Relaxed point defects in Cu2BeGeSe4 (I-4)

Each is one defect in a periodic cell, named by the atoms that it adds and removes. Nearby atoms may have rearranged, and its site needn't be the most stable one. Unless it was free, the lattice is the bulk crystal's, which may come from another functional.

One Se vacancy (Be8Cu16Ge8Se31), relaxed in r2SCAN:
63
Lattice="-11.007 0 0 0 -11.007 0 5.5035 5.5035 10.6991" pbc="T T T"
Be -2.765 -8.242 0.018
Cu -5.556 -5.46 -0.001
Se -9.577 -9.565 1.246
Se -4.104 -9.553 1.266
Se -6.942 -6.954 1.274
Se -1.449 -6.946 1.288
Se -9.573 -4.069 1.258
Se -4.064 -4.068 1.257
Se -6.945 -1.45 1.259
Se -1.438 -1.446 1.284
Ge -8.269 -0.008 2.635
Ge -2.785 0.001 2.64
Cu -5.537 -8.261 2.713
Cu -0.002 -8.278 2.667
Ge -8.267 -5.516 2.667
Ge -2.768 -5.495 2.689
Cu -5.504 -2.764 2.662
Cu -0.004 -2.775 2.677
Se -4.18 -6.834 4.101
Se 1.279 -6.831 4.091
Se -6.8 -4.213 4.071
Se -1.309 -4.206 4.099
Se 1.36 -1.376 4.089
Se -4.192 -1.324 4.074
Se -6.828 1.253 4.108
Se -1.32 1.285 4.079
Be -0.28 -0.368 5.015
Cu -7.955 -7.99 5.085
Be -0.06 -5.553 5.401
Be -5.474 -5.498 5.354
Cu -8.234 -2.833 5.388
Cu -2.743 -2.739 5.358
Be -5.477 -0.024 5.365
Cu -2.706 2.776 5.403
Se -4.154 -4.206 6.631
Se 1.311 -4.235 6.624
Se -6.788 -1.357 6.599
Se -4.183 1.306 6.605
Se -1.227 -6.882 6.684
Se -6.794 -6.752 6.672
Se -1.322 -1.289 6.663
Ge 0.305 2.452 7.795
Cu -2.697 -5.552 8.017
Ge -5.483 -2.791 8.046
Ge 0.025 -2.779 8.017
Ge -5.472 2.756 8.017
Cu 2.699 -5.534 8.104
Cu -2.758 0.065 8.085
Cu 3.079 -0.253 8.309
Se -1.446 -4.051 9.424
Se 4.04 -4.065 9.45
Se -4.068 -1.431 9.433
Se -1.399 1.501 9.396
Se 4.057 1.503 9.447
Se 1.376 4.021 9.438
Se -4.054 4.067 9.436
Se 1.41 -1.415 9.453
Cu -0.026 -5.511 10.677
Be -2.747 -2.735 10.691
Cu 5.477 0.002 10.686
Be -2.722 2.725 10.66
Be 2.703 2.823 10.695
Cu 5.489 5.49 10.693
